Relaxed surfaces of YZr2N3 (I4/mmm)

Miller indices refer to the conventional cell with roughly a = 3.3 Å, c = 14.1 Å. A slab's termination, or an adsorbate's site, needn't be the most stable one. Unless it was free, the lattice is the bulk crystal's, which may come from another functional.

A (110) slab with O added as an adsorbate (24 N, 1 O, 8 Y and 16 Zr atoms), relaxed in RPBE with the first 24 atoms held:
49
Lattice="2.3608 7.0536 0 -9.4431 0 0 0 0 22.3823" pbc="T T F"
Y -4.722 0 6.334
Y 0 0 6.334
N -7.082 0 6.351
N -2.361 0 6.351
N -4.722 2.433 6.452
N 0 2.433 6.452
N -7.082 4.62 6.452
N -2.361 4.62 6.452
Zr -7.082 2.394 6.601
Zr -2.361 2.394 6.601
Zr -4.722 4.66 6.601
Zr 0 4.66 6.601
N -4.722 0 8.658
N 0 0 8.658
N -7.082 2.387 8.699
N -2.361 2.387 8.699
N -4.722 4.667 8.699
N 0 4.667 8.699
Y -7.082 0 8.775
Y -2.361 0 8.775
Zr -4.722 2.346 8.84
Zr 0 2.346 8.84
Zr -7.082 4.707 8.84
Zr -2.361 4.707 8.84
Zr -2.365 2.314 11.053
Zr -7.076 2.38 11.062
Zr -4.758 4.701 11.057
Zr 0.014 4.726 11.055
Y -7.085 7.026 11.132
Y -2.343 7.046 11.13
N -4.72 2.382 11.204
N -0.003 2.393 11.155
N -7.087 4.643 11.211
N -2.381 4.65 11.179
N -4.709 7.045 11.229
N 0.007 7.049 11.225
Zr -4.681 2.368 13.308
Zr -0.033 2.37 13.265
N -0.176 4.578 13.252
Zr -2.361 4.66 13.273
N 0.062 0.249 13.396
N -7.067 2.431 13.429
N -2.373 2.407 13.434
N -4.733 4.594 13.44
Y -7.078 0.027 13.561
Zr -7.096 4.65 13.612
N -2.325 7.027 13.557
Y 0.115 6.918 13.797
O 1.523 5.439 15.129

A (110) slab (24 N, 8 Y and 16 Zr atoms), relaxed in RPBE with the first 24 atoms held:
48
Lattice="2.3608 7.0536 0 -9.4431 0 0 0 0 22.3823" pbc="T T F"
Y -4.722 0 6.334
Y 0 0 6.334
N -7.082 0 6.351
N -2.361 0 6.351
N -4.722 2.433 6.452
N 0 2.433 6.452
N -7.082 4.62 6.452
N -2.361 4.62 6.452
Zr -7.082 2.394 6.601
Zr -2.361 2.394 6.601
Zr -4.722 4.66 6.601
Zr 0 4.66 6.601
N -4.722 0 8.658
N 0 0 8.658
N -7.082 2.387 8.699
N -2.361 2.387 8.699
N -4.722 4.667 8.699
N 0 4.667 8.699
Y -7.082 0 8.775
Y -2.361 0 8.775
Zr -4.722 2.346 8.84
Zr 0 2.346 8.84
Zr -7.082 4.707 8.84
Zr -2.361 4.707 8.84
Zr -7.083 2.347 11.042
Zr -2.362 2.347 11.043
Zr -4.721 4.706 11.042
Zr 0 4.705 11.043
Y -4.722 -0.001 11.105
Y 0 -0.001 11.105
N -7.082 -0.001 11.217
N -2.361 0 11.218
N -4.722 2.386 11.179
N -0.001 2.386 11.179
N -7.082 4.666 11.179
N -2.36 4.666 11.179
Zr -4.722 2.396 13.281
Zr 0 2.394 13.281
Zr -7.082 4.659 13.281
Zr -2.36 4.656 13.281
N -7.082 2.43 13.426
N -2.361 2.429 13.428
N -4.722 4.624 13.429
N 0.001 4.623 13.429
N -4.722 0 13.535
Y -2.361 0 13.547
N 0.001 0 13.532
Y -4.722 7.053 13.547

A (001) slab with O added as an adsorbate (24 N, 1 O, 8 Y and 16 Zr atoms), relaxed in RPBE with the first 24 atoms held:
49
Lattice="6.6773 0 0 0 6.6773 0 0 0 27.0322" pbc="T T F"
Y 1.669 1.669 6.429
Y 5.008 1.669 6.429
Y 1.669 5.008 6.429
Y 5.008 5.008 6.429
N 0 0 6.473
N 3.339 0 6.473
N 0 3.339 6.473
N 3.339 3.339 6.473
Zr 0 0 8.774
Zr 3.339 0 8.774
N 1.669 1.669 8.763
N 5.008 1.669 8.763
Zr 0 3.339 8.774
Zr 3.339 3.339 8.774
N 1.669 5.008 8.763
N 5.008 5.008 8.763
N 0 0 11.04
N 3.339 0 11.04
N 0 3.339 11.04
N 3.339 3.339 11.04
Zr 1.669 1.669 11.079
Zr 5.008 1.669 11.079
Zr 1.669 5.008 11.079
Zr 5.008 5.008 11.079
Y 0 0.001 13.436
Y 3.339 0.008 13.448
Y 0 3.338 13.436
Y 3.339 3.331 13.448
N 1.677 5.008 13.439
N 5.001 5.008 13.439
N 1.663 1.669 13.456
N 5.014 1.669 13.456
Zr 1.603 1.669 15.822
Zr 5.074 1.669 15.822
Zr 1.597 5.008 15.801
Zr 5.08 5.008 15.801
N 0 0.007 15.912
N 3.339 0.024 15.865
N 0 3.331 15.912
N 3.339 3.315 15.865
N 1.907 5.008 17.949
N 4.77 5.008 17.949
Zr 3.339 3.362 17.964
Zr 3.339 6.653 17.964
N 1.654 1.669 18.14
N 5.024 1.669 18.14
Zr 0 3.462 18.224
Zr 0 6.554 18.224
O 0 5.008 19.572

A (001) slab with O added as an adsorbate (24 N, 1 O, 8 Y and 16 Zr atoms), relaxed in RPBE with the first 24 atoms held:
49
Lattice="6.6773 0 0 0 6.6773 0 0 0 27.0322" pbc="T T F"
Y 1.669 1.669 6.429
Y 5.008 1.669 6.429
Y 1.669 5.008 6.429
Y 5.008 5.008 6.429
N 0 0 6.473
N 3.339 0 6.473
N 0 3.339 6.473
N 3.339 3.339 6.473
Zr 0 0 8.774
Zr 3.339 0 8.774
N 1.669 1.669 8.763
N 5.008 1.669 8.763
Zr 0 3.339 8.774
Zr 3.339 3.339 8.774
N 1.669 5.008 8.763
N 5.008 5.008 8.763
N 0 0 11.04
N 3.339 0 11.04
N 0 3.339 11.04
N 3.339 3.339 11.04
Zr 1.669 1.669 11.079
Zr 5.008 1.669 11.079
Zr 1.669 5.008 11.079
Zr 5.008 5.008 11.079
Y 0 0 13.396
N 1.671 1.671 13.438
N 5.006 1.671 13.438
N 1.671 5.006 13.438
N 5.006 5.006 13.438
Y 3.339 0 13.473
Y 0 3.339 13.473
Y 3.339 3.339 13.457
N 0 0 15.827
Zr 1.616 1.616 15.821
Zr 5.061 1.616 15.821
Zr 1.616 5.061 15.821
Zr 5.061 5.061 15.821
N 3.339 0 15.886
N 0 3.339 15.886
N 3.339 3.339 15.927
Zr 3.339 0 18.019
Zr 0 3.339 18.019
Zr 3.339 3.339 18.023
N 1.709 1.709 18.09
N 4.969 1.709 18.09
N 1.709 4.968 18.09
N 4.969 4.969 18.09
Zr 0 0 18.578
O 0.001 0 20.359

A (001) slab (24 N, 8 Y and 16 Zr atoms), relaxed in RPBE with the first 24 atoms held:
48
Lattice="6.6773 0 0 0 6.6773 0 0 0 27.0322" pbc="T T F"
Y 1.669 1.669 6.429
Y 5.008 1.669 6.429
Y 1.669 5.008 6.429
Y 5.008 5.008 6.429
N 0 0 6.473
N 3.339 0 6.473
N 0 3.339 6.473
N 3.339 3.339 6.473
Zr 0 0 8.774
Zr 3.339 0 8.774
N 1.669 1.669 8.763
N 5.008 1.669 8.763
Zr 0 3.339 8.774
Zr 3.339 3.339 8.774
N 1.669 5.008 8.763
N 5.008 5.008 8.763
N 0 0 11.04
N 3.339 0 11.04
N 0 3.339 11.04
N 3.339 3.339 11.04
Zr 1.669 1.669 11.079
Zr 5.008 1.669 11.079
Zr 1.669 5.008 11.079
Zr 5.008 5.008 11.079
N 1.669 1.669 13.411
N 5.008 1.669 13.411
N 1.669 5.008 13.411
N 5.008 5.008 13.411
Y 0 0 13.453
Y 3.339 0 13.454
Y 0 3.339 13.454
Y 3.339 3.339 13.454
Zr 1.67 1.67 15.807
Zr 5.008 1.67 15.807
Zr 1.67 5.008 15.807
Zr 5.008 5.008 15.807
N 0 0 15.868
N 3.339 0 15.868
N 0 3.339 15.868
N 3.339 3.339 15.869
Zr 0 0 18.006
Zr 3.339 0 18.006
Zr 0 3.339 18.006
Zr 3.339 3.339 18.006
N 1.669 1.669 18.152
N 5.008 1.669 18.152
N 1.669 5.008 18.152
N 5.008 5.008 18.152
